Relaxed structures from a DFT study of these cases:
- an inhibitor layer of aniline (bound by aniline + Cl* → C6H6N* + HCl) on Si(100)-(2×1), with one Cl on each dimer atom
- a full inhibitor layer of aniline (bound by aniline + Cl* → C6H6N* + HCl) on Si(100)-(2×1), with one Cl on each dimer atom

They can include metastable forms and reference structures, such as a clean host or a free molecule. Learned potentials proposed many of the starting structures, and made any amorphous part.

A slab (C18Cl5H34N3Si56), relaxed in r2SCAN+rVV10 with the first 32 atoms held:
116
Lattice="10.8715 0 0 0 10.8715 0 0 0 30" pbc="T T F"
H 0.805 0.805 6.004
H 6.24 0.804 6
H 1.913 1.913 6.004
H 7.35 1.914 6
H 3.523 3.523 6.004
H 8.958 3.522 6
H 4.63 4.63 6.004
H 10.068 4.632 6
H 0.804 6.24 6
H 6.241 6.241 6.004
H 1.914 7.35 6
H 7.348 7.348 6.004
H 3.522 8.958 6
H 8.959 8.959 6.004
H 4.632 10.068 6
H 10.066 10.066 6.004
Si 0 0 6.927
Si 5.436 0 6.927
Si 2.718 2.718 6.927
Si 8.154 2.718 6.927
Si 0 5.436 6.927
Si 5.436 5.436 6.927
Si 2.718 8.154 6.927
Si 8.154 8.154 6.927
Si 4.077 1.359 8.286
Si 9.513 1.359 8.286
Si 1.359 4.077 8.286
Si 6.795 4.077 8.286
Si 4.077 6.795 8.286
Si 9.513 6.795 8.286
Si 1.359 9.513 8.286
Si 6.795 9.513 8.286
Si 8.127 0.02 9.646
Si 5.461 2.694 9.639
Si 10.854 2.742 9.64
Si 8.181 5.407 9.644
Si 2.692 5.457 9.646
Si 0.021 8.135 9.642
Si 5.416 8.178 9.637
Si 2.737 10.85 9.648
Si 1.352 1.361 10.926
Si 4.072 4.065 10.915
Si 6.796 6.795 10.908
Si 9.505 9.506 10.923
Si 6.792 1.362 11.084
Si 9.526 4.073 11.083
Si 1.352 6.798 11.08
Si 4.083 9.511 11.077
Si 10.838 0.02 12.238
Si 5.423 5.446 12.215
Si 8.166 8.123 12.245
Si 2.732 2.7 12.251
Si 8.167 2.713 12.477
Si 0.001 5.442 12.49
Si 2.712 8.162 12.47
Si 5.436 10.87 12.482
Si 1.452 4.016 13.712
Si 6.747 4.182 13.671
Si 4.14 6.727 13.715
Si 6.888 9.439 13.699
Si 1.285 9.619 13.685
Si 9.561 1.279 13.768
Si 3.997 1.398 13.761
Si 9.435 6.846 13.765
Si 0.487 2.259 14.924
Si 4.995 3.205 14.875
Si 3.267 4.905 14.939
Si 5.932 7.664 14.912
Si 10.408 8.651 14.913
Si 2.175 0.49 15.01
Si 7.627 5.917 15.014
Si 8.634 10.334 15.015
H 7.816 4.205 16.585
N 7.89 5.214 16.565
H 2.385 9.629 16.572
H 6.894 10.535 16.568
N 2.454 10.638 16.556
N 7.903 10.606 16.56
Cl 10.707 3.04 16.736
Cl 0.302 7.98 16.731
Cl 5.693 2.646 16.757
Cl 5.236 8.308 16.775
Cl 2.845 5.344 16.918
H 2.606 2.364 17.226
H 8.08 7.812 17.255
H 10.494 10.794 17.263
C 8.414 0.099 17.807
C 2.797 0.295 17.8
C 8.229 5.735 17.816
C 2.837 1.671 18.028
C 9.787 0.156 18.053
C 8.293 7.108 18.054
H 6.453 0.343 18.669
H 8.451 3.778 18.691
H 3.047 9.224 18.691
C 7.523 0.396 18.847
C 8.504 4.849 18.865
C 3.089 10.295 18.857
C 10.26 0.504 19.311
C 3.166 2.166 19.281
C 8.63 7.587 19.312
H 3.195 3.238 19.431
H 0.458 0.547 19.48
H 8.682 8.657 19.475
C 8.004 0.743 20.1
C 8.842 5.336 20.118
C 3.42 10.798 20.106
C 9.374 0.801 20.341
C 3.461 1.301 20.328
C 8.91 6.706 20.35
H 7.299 0.969 20.891
H 9.058 4.634 20.915
H 3.644 10.109 20.911
H 9.749 1.072 21.32
H 3.72 1.691 21.304
H 9.178 7.084 21.328
